Relaxed crystal structures

LaSe2 (Immm), relaxed in r2SCAN+rVV10:
{"group": "Immm", "cell": {"a": 4.332, "b": 5.852, "c": 13.837}, "sites": [["La", "4i", 0, 0, 0.3491], ["Se", "4g", 0, 0.2962, 0], ["Se", "4j", 0.5, 0, 0.2053]]}

Y4Se7 (P-42m), relaxed in r2SCAN+rVV10:
{"group": "P-42m", "cell": {"a": 5.647, "c": 8.217}, "sites": [["Y", "4n", 0.2455, 0.2455, 0.271], ["Se", "1a", 0, 0, 0], ["Se", "2e", 0.5, 0, 0], ["Se", "4n", 0.2535, 0.2535, 0.6332]]}

Y2Se5 (Cmcm), relaxed in r2SCAN+rVV10:
{"group": "Cmcm", "cell": {"a": 3.945, "b": 40.982, "c": 3.97}, "sites": [["Y", "4c", 0, 0.0996, 0.25], ["Y", "4c", 0, 0.3071, 0.25], ["Se", "4c", 0, 0.1738, 0.25], ["Se", "4c", 0, 0.3791, 0.25], ["Se", "4c", 0, 0.5429, 0.25], ["Se", "4c", 0, 0.75, 0.25], ["Se", "4c", 0, 0.9569, 0.25]]}
